Relaxed point defects in ScHf2N3 (P-3m1)

Each is one defect in a periodic cell, named by the atoms that it adds and removes. Nearby atoms may have rearranged, and its site needn't be the most stable one. Unless it was free, the lattice is the bulk crystal's, which may come from another functional.

O in place of one N atom (Hf18N26OSc9), relaxed in r2SCAN:
54
Lattice="9.5765 0 0 -4.7883 8.2935 0 4.7883 2.7645 7.8228" pbc="T T T"
Sc 3.158 0.025 0.035
Sc 6.427 0.024 0.034
Sc 4.793 2.769 0.004
Sc -3.189 5.531 0.004
Sc 0.005 5.487 0.035
Sc 3.198 5.531 0.004
N 1.605 0.921 1.32
N 4.793 0.911 1.315
N 7.98 0.921 1.32
N 0.005 3.694 1.32
N 3.2 3.691 1.322
N 6.386 3.691 1.322
N 4.793 6.449 1.322
N -1.58 6.46 1.315
N 1.59 6.46 1.315
Hf 9.582 1.846 2.588
Hf 3.195 1.855 2.604
Hf 6.39 1.855 2.605
Hf 1.608 4.604 2.604
Hf 4.793 4.61 2.602
Hf 7.977 4.605 2.605
Hf 0.005 7.375 2.625
Hf 3.205 7.371 2.605
Hf 6.38 7.37 2.605
N 4.793 2.766 3.913
N 7.996 2.761 3.924
N 11.166 2.761 3.925
N 0.006 5.53 3.912
N 3.196 5.532 3.913
N 6.388 5.531 3.912
N -1.592 8.298 3.912
N 1.603 8.297 3.912
N 4.793 8.308 3.924
Hf 3.197 3.689 5.221
Hf 6.388 3.69 5.222
Hf 9.581 3.749 5.184
Hf 1.603 6.453 5.231
Hf 4.793 6.452 5.222
Hf 7.983 6.452 5.23
Hf 0.006 9.219 5.231
Hf 3.145 9.188 5.184
Hf 6.441 9.188 5.184
N 4.792 4.61 6.498
N 7.992 4.593 6.505
N 11.17 4.594 6.504
N 3.207 7.388 6.505
N 6.378 7.389 6.505
N 9.582 7.375 6.501
N 1.618 10.141 6.505
O 4.793 10.139 6.503
N 7.967 10.141 6.505
Sc 4.793 2.765 7.819
Sc 3.195 5.532 7.819
Sc 6.39 5.532 7.818

One interstitial He atom (HeHf24N36Sc12), relaxed in r2SCAN with the lattice free:
73
Lattice="-3.1965 -5.5365 7.8509 -6.393 0 -7.8509 3.1965 -5.5365 -7.8509" pbc="T T T"
N -3.209 -5.545 -11.773
N -0.014 -5.537 -11.768
Hf -3.199 -7.367 -10.463
Hf -4.798 -4.614 -10.444
Hf -1.611 -4.606 -10.444
N -4.805 -6.462 -9.166
N -1.6 -6.458 -9.171
N -3.207 -3.69 -9.165
Sc -4.727 -8.26 -7.865
Sc -1.597 -8.304 -7.846
Sc -3.201 -5.529 -7.842
Sc -0.015 -5.535 -7.844
Sc -4.802 -2.775 -7.842
Sc -1.617 -2.766 -7.842
He -6.403 -9.226 -7.337
N -4.756 -10.176 -6.48
N -3.209 -7.382 -6.522
N -0.009 -7.379 -6.519
N -6.404 -7.325 -6.48
N -4.8 -4.61 -6.512
N -1.613 -4.609 -6.512
N 1.54 -4.641 -6.48
N -3.207 -1.85 -6.512
N -6.404 -1.842 -6.522
Hf -3.194 -9.231 -5.241
Hf -1.612 -6.464 -5.239
Hf 1.577 -6.466 -5.241
Hf -4.81 -6.445 -5.227
Hf -6.406 -3.684 -5.239
Hf -3.207 -3.69 -5.236
Hf -0.019 -3.7 -5.227
Hf -4.792 -0.924 -5.227
Hf -6.403 -9.226 -5.132
N -4.796 -8.301 -3.922
N -1.611 -8.302 -3.922
N 1.59 -8.303 -3.922
N -6.4 -5.538 -3.917
N -3.203 -5.526 -3.92
N -0.009 -5.531 -3.917
N -4.799 -2.775 -3.92
N -1.619 -2.769 -3.92
N 1.581 -2.761 -3.922
Hf -1.612 -10.154 -2.622
Hf -6.408 -7.386 -2.593
Hf -3.223 -7.381 -2.612
Hf -0.013 -7.376 -2.622
Hf -7.996 -4.613 -2.622
Hf -4.806 -4.606 -2.599
Hf -1.614 -4.617 -2.599
Hf -0.002 -1.858 -2.612
Hf -3.2 -1.847 -2.599
N -0.01 -9.226 -1.473
N -3.203 -9.224 -1.315
N -8.006 -6.456 -1.315
N -4.809 -6.451 -1.321
N -1.611 -6.459 -1.323
N -6.403 -3.687 -1.323
N -3.207 -3.69 -1.326
N -0.015 -3.697 -1.321
N -1.607 -0.923 -1.323
Sc -1.685 -8.258 -0.014
Sc -6.401 -5.54 0.007
Sc -3.212 -5.525 0.005
Sc -0.008 -5.531 0.007
Sc -1.615 -2.777 0.005
Sc -0.011 -0.088 -0.014
N -3.204 -7.382 1.329
N -4.808 -4.613 1.332
N -1.607 -4.615 1.332
Hf -4.799 -6.458 2.612
Hf -1.611 -6.445 2.61
Hf -3.207 -3.69 2.612
N -3.207 -5.538 3.929

One interstitial F atom (FHf24N36Sc12), relaxed in r2SCAN with the lattice free:
73
Lattice="-3.2052 -5.5516 7.8699 -6.4104 0 -7.8699 3.2052 -5.5516 -7.8699" pbc="T T T"
N -0.014 -5.551 -11.798
N -3.193 -5.544 -11.798
Hf -3.206 -7.426 -10.494
Hf -4.819 -4.626 -10.476
Hf -1.601 -4.63 -10.541
N -1.604 -6.715 -9.293
N -3.406 -3.585 -9.293
N -4.804 -6.477 -9.196
F -1.601 -4.63 -8.456
Sc -4.807 -8.343 -7.868
Sc -4.824 -2.768 -7.877
Sc -3.284 -5.607 -7.842
Sc 0.087 -5.598 -7.842
N -4.806 -10.181 -6.533
N -6.407 -7.405 -6.539
N -3.209 -7.4 -6.544
N 0.005 -7.399 -6.536
N -4.802 -4.636 -6.536
N 1.602 -4.637 -6.544
N -6.41 -1.852 -6.539
N -3.196 -1.852 -6.544
N -1.601 -4.63 -6.249
Hf -6.41 -9.255 -5.262
Hf -3.203 -9.256 -5.262
Hf -6.418 -3.714 -5.268
Hf -4.807 -0.93 -5.262
Hf -4.811 -6.489 -5.239
Hf -1.597 -6.49 -5.237
Hf 1.614 -6.48 -5.239
Hf -3.214 -3.703 -5.237
Hf 0.008 -3.697 -5.237
N -4.802 -8.346 -3.928
N -1.591 -8.33 -3.936
N -3.196 -5.557 -3.924
N -6.425 -5.549 -3.944
N 0 -5.547 -3.924
N -4.81 -2.788 -3.936
N -1.607 -2.785 -3.924
Hf -1.583 -10.173 -2.624
Hf -6.425 -7.394 -2.624
Hf -3.194 -7.396 -2.606
Hf 0.017 -7.404 -2.621
Hf -8.011 -4.63 -2.621
Hf -4.813 -4.644 -2.621
Hf -1.601 -4.63 -2.604
Hf -3.201 -1.867 -2.606
Hf -0.007 -1.841 -2.621
N -2.999 -9.141 -1.423
N 0.02 -9.257 -1.34
N -8.019 -6.464 -1.34
N -4.804 -6.483 -1.326
N -1.594 -6.474 -1.339
N -6.419 -3.719 -1.34
N -3.202 -3.714 -1.339
N -0.007 -3.701 -1.339
N -1.605 -0.929 -1.326
Sc -1.583 -8.321 -0.007
Sc -4.812 -8.235 0.028
Sc -9.603 -5.55 0.002
Sc -0.011 -5.553 0.004
Sc -6.419 -5.548 0.002
Sc -3.195 -5.545 0.004
Sc -4.807 -2.8 -0.007
Sc -1.596 -2.791 0.004
N -3.211 -7.406 1.334
N -4.807 -4.632 1.331
N -1.601 -4.63 1.326
Hf -4.811 -6.472 2.631
Hf -1.605 -6.468 2.602
Hf -3.191 -3.708 2.602
N -1.607 -8.323 3.934
N -3.19 -5.544 3.925
N -1.599 -2.796 3.925

One interstitial Li atom (Hf24LiN36Sc12), relaxed in r2SCAN with the lattice free:
73
Lattice="-3.2002 -5.5428 7.8465 -6.4003 0 -7.8465 3.2002 -5.5428 -7.8465" pbc="T T T"
N -3.22 -5.56 -11.779
Hf -1.599 -4.622 -10.662
Hf -3.191 -7.397 -10.457
Hf -4.812 -4.617 -10.455
N -4.82 -6.487 -9.177
N -1.595 -6.422 -9.168
N -3.158 -3.726 -9.168
Li -1.599 -4.622 -8.406
Sc -4.824 -8.338 -7.848
Sc -1.603 -8.315 -7.845
Sc -3.394 -5.652 -7.781
Sc 0.191 -5.663 -7.781
Sc -4.794 -2.773 -7.845
N -4.799 -10.165 -6.541
N -6.422 -7.394 -6.518
N -3.207 -7.401 -6.519
N 0.014 -7.411 -6.507
N -4.82 -4.625 -6.507
N -1.599 -4.622 -6.53
N 1.612 -4.626 -6.519
N -6.387 -1.871 -6.518
N -3.2 -1.84 -6.519
Hf -6.404 -9.254 -5.26
Hf -3.206 -9.231 -5.26
Hf -4.786 -0.926 -5.26
Hf -4.823 -6.494 -5.219
Hf -1.602 -6.467 -5.223
Hf 1.634 -6.479 -5.219
Hf -6.387 -3.704 -5.238
Hf -3.194 -3.697 -5.223
Hf 0.001 -3.703 -5.223
N -7.99 -8.318 -3.928
N -4.8 -8.293 -3.933
N -1.603 -8.325 -3.928
N 0.005 -5.554 -3.93
N -6.406 -5.538 -3.913
N -3.207 -5.545 -3.93
N -8.002 -2.786 -3.913
N -4.803 -2.767 -3.928
N -1.593 -2.768 -3.93
Hf -1.6 -10.157 -2.61
Hf -6.405 -7.399 -2.61
Hf -3.187 -7.385 -2.609
Hf -0.007 -7.382 -2.604
Hf -7.999 -4.622 -2.601
Hf -4.784 -4.621 -2.604
Hf -1.599 -4.622 -2.615
Hf -3.196 -1.865 -2.609
Hf -0.004 -1.864 -2.604
N -3.242 -9.263 -1.321
N -0.006 -9.249 -1.336
N -7.989 -6.473 -1.336
N -1.611 -6.474 -1.322
N -4.803 -6.444 -1.33
N -6.401 -3.688 -1.336
N -3.196 -3.685 -1.322
N 0.012 -3.708 -1.322
N -1.574 -0.937 -1.33
Sc -1.599 -8.323 0.002
Sc -9.569 -5.558 -0.002
Sc -0.032 -5.553 -0.002
Sc -6.403 -5.514 -0.002
Sc -3.187 -5.514 -0.002
Sc -1.576 -2.801 -0.002
Sc -4.792 -8.096 0.065
N -3.19 -7.374 1.34
N -4.787 -4.602 1.329
N -1.599 -4.622 1.348
Hf -1.609 -6.478 2.608
Hf -4.807 -6.437 2.628
Hf -3.2 -3.686 2.608
N -6.376 -5.558 3.914
N -3.188 -5.544 3.934

One interstitial C atom (CHf24N36Sc12), relaxed in r2SCAN with the lattice free:
73
Lattice="-3.2152 -5.5529 7.8902 -6.4303 0.0221 -7.8748 3.2165 -5.5111 -7.8606" pbc="T T T"
N -3.23 -5.537 -11.813
Hf -3.193 -7.392 -10.516
Hf -4.829 -4.63 -10.503
Hf -1.6 -4.637 -10.527
N -4.803 -6.473 -9.212
N -1.6 -6.483 -9.209
N -3.233 -3.707 -9.204
Sc -4.821 -8.319 -7.895
Sc -3.191 -5.531 -7.928
Sc 0.004 -5.548 -7.904
Sc -4.843 -2.762 -7.871
Sc -1.6 -2.759 -7.882
N -4.821 -10.149 -6.561
N -6.441 -7.377 -6.571
N -3.19 -7.382 -6.58
N -4.816 -4.603 -6.585
N -1.592 -4.617 -6.553
N 1.585 -4.625 -6.56
N -6.44 -1.845 -6.572
N 0.01 -7.387 -6.549
N -3.215 -1.853 -6.548
Hf -4.816 -6.449 -5.444
Hf -6.414 -9.266 -5.255
Hf -3.22 -9.258 -5.261
Hf -1.595 -6.46 -5.272
Hf 1.629 -6.46 -5.281
Hf -6.431 -3.67 -5.287
Hf -3.215 -3.671 -5.286
Hf 0.019 -3.701 -5.271
Hf -4.825 -0.916 -5.284
N 0.01 -5.55 -3.963
N -6.618 -5.419 -4.017
N -3.024 -5.427 -4.024
N -1.596 -2.792 -3.964
C -4.821 -8.321 -3.936
N -1.578 -8.316 -3.935
N -4.822 -2.831 -3.943
N 1.586 -2.772 -3.947
N -3.204 -0.028 -3.949
N -4.824 -6.935 -3.492
Hf -4.819 -4.838 -2.686
Hf -1.601 -10.173 -2.612
Hf 0.034 -7.375 -2.624
Hf -8.054 -4.626 -2.61
Hf -1.593 -4.625 -2.615
Hf -3.234 -1.89 -2.648
Hf -0.038 -1.856 -2.632
Hf -6.535 -7.459 -2.543
Hf -3.104 -7.453 -2.549
N -6.406 -3.743 -1.398
N -3.236 -3.741 -1.389
N 0.002 -3.707 -1.355
N -1.621 -0.956 -1.352
N -3.193 -9.262 -1.302
N 0 -9.247 -1.34
N -8.071 -6.475 -1.339
N -1.574 -6.484 -1.331
N -4.825 -6.472 -1.117
Sc -1.583 -8.337 0.026
Sc -6.426 -5.563 0.021
Sc -3.217 -5.561 -0.001
Sc -0.007 -5.542 -0.037
Sc -4.825 -2.82 -0.036
Sc -1.609 -2.797 -0.022
Sc -0.009 -0.03 -0.009
N -4.802 -4.638 1.325
N -1.617 -4.631 1.321
N -3.218 -7.41 1.357
Hf -4.84 -6.469 2.619
Hf -1.609 -6.471 2.599
Hf -3.23 -3.716 2.598
N -3.213 -5.571 3.925
N -1.619 -2.81 3.915

One interstitial O atom (Hf24N36OSc12), relaxed in r2SCAN with the lattice free:
73
Lattice="-3.2084 -5.5572 7.8594 -6.4169 0 -7.8594 3.2084 -5.5572 -7.8594" pbc="T T T"
N -3.463 -5.706 -11.709
Hf -3.214 -7.423 -10.465
Hf -4.833 -4.633 -10.463
Hf -1.603 -4.634 -10.408
N -4.825 -6.491 -9.192
N -1.607 -6.476 -9.197
N -3.196 -3.71 -9.197
Sc -4.817 -8.346 -7.878
Sc -3.217 -5.56 -7.855
Sc 0.006 -5.57 -7.855
Sc -4.816 -2.788 -7.868
N -4.811 -10.192 -6.818
N -6.416 -7.426 -6.525
N -3.203 -7.421 -6.519
N -0.011 -7.417 -6.53
N -4.808 -4.622 -6.53
N -1.603 -4.634 -6.541
N 1.611 -4.627 -6.519
N -6.404 -1.85 -6.525
N -3.216 -1.855 -6.519
Hf -6.438 -9.258 -5.275
Hf -3.189 -9.249 -5.275
Hf -4.82 -6.452 -5.264
Hf -1.616 -6.477 -5.251
Hf 1.58 -6.512 -5.264
Hf -6.425 -3.702 -5.254
Hf -3.192 -3.702 -5.251
Hf 0 -3.725 -5.251
Hf -4.806 -0.953 -5.275
O -4.811 -10.192 -4.549
N -1.62 -8.35 -3.953
N -8.002 -8.349 -3.953
N -4.812 -2.762 -3.953
N -6.416 -5.55 -3.927
N -0.013 -5.564 -3.932
N -3.203 -5.547 -3.932
N -1.593 -2.793 -3.932
N -4.809 -8.045 -3.85
N -2.953 -0.153 -3.85
Hf -1.59 -10.193 -2.605
Hf -6.421 -7.402 -2.605
Hf -3.195 -7.394 -2.604
Hf -0.015 -7.413 -2.622
Hf -8.02 -4.634 -2.63
Hf -4.803 -4.62 -2.622
Hf -1.603 -4.634 -2.597
Hf -3.197 -1.876 -2.604
Hf 0.01 -1.87 -2.622
N 0.005 -9.271 -1.361
N -8.017 -6.481 -1.361
N -6.422 -3.709 -1.361
N -3.214 -9.274 -1.338
N -4.808 -6.473 -1.332
N -1.602 -6.475 -1.323
N -3.196 -3.715 -1.323
N -0.009 -3.714 -1.323
N -1.592 -0.939 -1.332
Sc -4.805 -8.331 0.005
Sc -1.605 -8.332 -0.009
Sc -9.615 -5.562 -0.018
Sc -6.418 -5.552 -0.018
Sc -3.198 -5.555 -0.001
Sc -0.007 -5.556 -0.001
Sc -4.804 -2.784 -0.009
Sc -1.602 -2.792 -0.001
N -3.197 -7.422 1.33
N -4.822 -4.628 1.335
N -1.603 -4.634 1.319
Hf -4.777 -6.496 2.595
Hf -1.593 -6.482 2.605
Hf -3.207 -3.719 2.605
N -3.197 -5.565 3.933
N -1.612 -2.788 3.933

One interstitial Al atom (AlHf24N36Sc12), relaxed in r2SCAN with the lattice free:
73
Lattice="-3.2119 -5.5632 7.8718 -6.4238 0 -7.8718 3.2119 -5.5632 -7.8718" pbc="T T T"
N -3.251 -5.589 -11.839
Hf -1.604 -4.639 -10.878
Hf -3.215 -7.433 -10.504
Hf -4.851 -4.64 -10.505
N -4.869 -6.529 -9.221
N -1.594 -6.377 -9.169
N -3.114 -3.779 -9.169
Al -1.604 -4.639 -8.467
Sc -4.863 -8.387 -7.882
Sc -1.611 -8.353 -7.855
Sc -4.817 -2.777 -7.855
Sc -3.568 -5.757 -7.746
Sc 0.345 -5.781 -7.746
N -4.816 -10.203 -6.581
N -1.604 -4.639 -6.627
N 0.028 -7.467 -6.515
N -6.465 -7.422 -6.532
N -3.228 -7.447 -6.528
N -4.87 -4.639 -6.515
N 1.639 -4.642 -6.528
N -6.4 -1.894 -6.532
N -3.223 -1.83 -6.528
Hf -6.436 -9.289 -5.293
Hf -3.216 -9.257 -5.293
Hf -4.797 -0.935 -5.293
Hf -4.863 -6.525 -5.223
Hf -1.604 -6.504 -5.222
Hf 1.658 -6.518 -5.223
Hf -6.401 -3.724 -5.244
Hf -3.219 -3.707 -5.222
Hf 0.01 -3.707 -5.222
N -4.816 -8.302 -3.967
N -8.012 -8.352 -3.944
N -1.616 -8.36 -3.944
N -6.431 -5.553 -3.913
N -3.227 -5.564 -3.941
N 0.007 -5.583 -3.941
N -8.036 -2.8 -3.913
N -4.821 -2.769 -3.944
N -1.593 -2.772 -3.941
Hf -1.592 -10.201 -2.632
Hf -6.43 -7.411 -2.632
Hf -3.194 -7.391 -2.633
Hf -0.023 -7.409 -2.611
Hf -8.028 -4.639 -2.605
Hf -4.794 -4.624 -2.611
Hf -1.604 -4.639 -2.632
Hf -3.192 -1.887 -2.633
Hf 0.004 -1.885 -2.611
N -3.316 -9.325 -1.297
N -0.015 -9.286 -1.341
N -8.011 -6.503 -1.341
N -1.628 -6.496 -1.324
N -4.82 -6.43 -1.349
N -6.423 -3.693 -1.341
N -3.2 -3.691 -1.324
N 0.015 -3.731 -1.324
N -1.547 -0.959 -1.349
Sc -1.597 -8.352 0.017
Sc -9.577 -5.587 -0.01
Sc -0.06 -5.578 -0.002
Sc -6.433 -5.507 -0.01
Sc -3.189 -5.508 -0.002
Sc -1.564 -2.833 -0.002
Sc -4.802 -7.943 0.126
N -4.796 -4.602 1.339
N -3.184 -7.375 1.357
N -1.604 -4.639 1.368
Hf -1.625 -6.506 2.628
Hf -4.82 -6.438 2.649
Hf -3.21 -3.688 2.628
N -6.382 -5.59 3.904
N -3.194 -5.566 3.959

One interstitial B atom (BHf24N36Sc12), relaxed in r2SCAN with the lattice free:
73
Lattice="-3.1638 -5.5454 7.8673 -6.4207 0.0108 -7.8978 3.201 -5.5884 -7.8825" pbc="T T T"
B -3.226 -5.592 -11.831
N -4.446 -6.297 -11.364
Hf -1.56 -4.623 -10.54
Hf -4.784 -4.508 -10.452
Hf -3.063 -7.479 -10.45
N -1.536 -6.513 -9.207
N -3.175 -3.668 -9.195
N -4.769 -6.487 -8.998
Sc -4.759 -8.332 -7.886
Sc -3.181 -5.559 -7.9
Sc 0.019 -5.554 -7.947
Sc -6.367 -5.549 -7.91
Sc -4.778 -2.743 -7.882
N -4.744 -10.188 -6.612
N -6.374 -7.378 -6.582
N -3.157 -7.417 -6.557
N 0.02 -7.434 -6.604
N -1.579 -4.626 -6.563
N 1.609 -4.622 -6.604
N -6.383 -1.862 -6.615
N -3.153 -1.871 -6.576
N -4.764 -4.628 -6.542
Hf 1.627 -6.501 -5.449
Hf -6.332 -9.251 -5.307
Hf -3.171 -9.285 -5.297
Hf -4.766 -6.504 -5.282
Hf -1.578 -6.511 -5.3
Hf -6.38 -3.698 -5.305
Hf -3.173 -3.677 -5.285
Hf 0.024 -3.705 -5.288
Hf -4.762 -0.891 -5.285
N -7.969 -8.281 -3.975
N -4.738 -8.313 -3.964
N -1.51 -8.319 -3.955
N -6.36 -5.546 -3.977
N -3.155 -5.544 -3.974
N -0.174 -5.444 -4.047
N -4.759 -2.809 -3.957
N -1.573 -2.765 -3.972
Hf -1.537 -10.166 -2.664
Hf -3.116 -7.42 -2.655
Hf 0.24 -7.309 -2.703
Hf -6.341 -7.392 -2.648
Hf -4.751 -4.659 -2.642
Hf -7.951 -4.625 -2.631
Hf -1.571 -4.623 -2.625
Hf -3.152 -1.834 -2.64
Hf -0.007 -1.834 -2.635
N 0.077 -9.244 -1.407
N -7.948 -6.464 -1.383
N -4.733 -6.483 -1.367
N -1.519 -6.484 -1.398
N -6.34 -3.727 -1.357
N -3.165 -3.695 -1.367
N -3.111 -9.239 -1.349
N 0.02 -3.667 -1.339
N -1.563 -0.892 -1.349
Sc -4.731 -8.325 -0.056
Sc -9.537 -5.518 -0.052
Sc -1.511 -8.327 -0.042
Sc -3.146 -5.551 -0.028
Sc -6.343 -5.549 -0.011
Sc -4.758 -2.787 -0.007
Sc -1.572 -2.784 -0.039
N -3.144 -7.393 1.31
N -4.752 -4.626 1.297
N -1.553 -4.64 1.313
Hf -4.758 -6.458 2.572
Hf -1.531 -6.492 2.591
Hf -3.177 -3.708 2.585
N -1.559 -3.016 3.845
N -3.13 -5.551 3.913
N -6.316 -5.542 3.915
